Relaxed crystal structures

V(OH)3 (Cc), relaxed in r2SCAN:
{"group": "Cc", "cell": {"a": 8.674, "b": 5.252, "c": 5.334, "beta": 119.87}, "sites": [["V", "4a", 0, 0.2431, 0], ["O", "4a", 0.0634, 0.0801, 0.7124], ["O", "4a", 0.2499, 0.3798, 0.2361], ["O", "4a", 0.436, 0.0806, 0.7822], ["H", "4a", 0.0341, 0.2134, 0.5641], ["H", "4a", 0.2631, 0.4551, 0.0805], ["H", "4a", 0.3167, 0.1127, 0.7488]]}
